Relaxed crystal structures

NaYGe (P63/mmc), relaxed in r2SCAN:
{"group": "P6_3/mmc", "cell": {"a": 5.112, "c": 6.097}, "sites": [["Na", "2a", 0, 0, 0], ["Y", "2c", "1/3", "2/3", 0.25], ["Ge", "2d", "1/3", "2/3", 0.75]]}

KYGe (Pnma), relaxed in r2SCAN:
{"group": "Pnma", "cell": {"a": 8.902, "b": 5.039, "c": 8.1}, "sites": [["Y", "4c", 0.6452, 0.25, 0.0819], ["K", "4c", 0.514, 0.25, 0.6478], ["Ge", "4c", 0.3197, 0.25, 0.1086]]}

KLaGe (Pnma), relaxed in r2SCAN:
{"group": "Pnma", "cell": {"a": 8.945, "b": 5.294, "c": 8.621}, "sites": [["La", "4c", 0.6559, 0.25, 0.0903], ["K", "4c", 0.5173, 0.25, 0.6657], ["Ge", "4c", 0.3155, 0.25, 0.0942]]}

KAcGe (Pnma), relaxed in r2SCAN:
{"group": "Pnma", "cell": {"a": 9.084, "b": 5.426, "c": 9.041}, "sites": [["Ac", "4c", 0.6549, 0.25, 0.0893], ["K", "4c", 0.5224, 0.25, 0.6649], ["Ge", "4c", 0.3065, 0.25, 0.0956]]}

NaLuGe (Pnma), relaxed in r2SCAN:
{"group": "Pnma", "cell": {"a": 7.768, "b": 4.728, "c": 8.274}, "sites": [["Lu", "4c", 0.6531, 0.25, 0.0836], ["Na", "4c", 0.5202, 0.25, 0.6693], ["Ge", "4c", 0.288, 0.25, 0.0991]]}

NaLuGe (P63/mmc), relaxed in r2SCAN:
{"group": "P6_3/mmc", "cell": {"a": 5.022, "c": 5.982}, "sites": [["Na", "2a", 0, 0, 0], ["Lu", "2c", "1/3", "2/3", 0.25], ["Ge", "2d", "1/3", "2/3", 0.75]]}

CsLaGe (Pnma), relaxed in r2SCAN:
{"group": "Pnma", "cell": {"a": 9.492, "b": 5.413, "c": 8.569}, "sites": [["La", "4c", 0.6515, 0.25, 0.0808], ["Cs", "4c", 0.4981, 0.25, 0.6488], ["Ge", "4c", 0.3299, 0.25, 0.107]]}

NaAlGe (Pnma), relaxed in HSEsol:
{"group": "Pnma", "cell": {"a": 7.436, "b": 4.25, "c": 7.501}, "sites": [["Al", "4c", 0.6498, 0.25, 0.0774], ["Na", "4c", 0.51, 0.25, 0.6671], ["Ge", "4c", 0.3, 0.25, 0.109]]}

KAlGe (Pnma), relaxed in HSEsol:
{"group": "Pnma", "cell": {"a": 8.1, "b": 4.527, "c": 7.361}, "sites": [["Al", "4c", 0.6508, 0.25, 0.0839], ["K", "4c", 0.5011, 0.25, 0.6537], ["Ge", "4c", 0.3268, 0.25, 0.1062]]}

NaTmGe (Pnma), relaxed in r2SCAN:
{"group": "Pnma", "cell": {"a": 7.735, "b": 4.771, "c": 8.302}, "sites": [["Tm", "4c", 0.6559, 0.25, 0.0848], ["Na", "4c", 0.5189, 0.25, 0.671], ["Ge", "4c", 0.2875, 0.25, 0.0964]]}
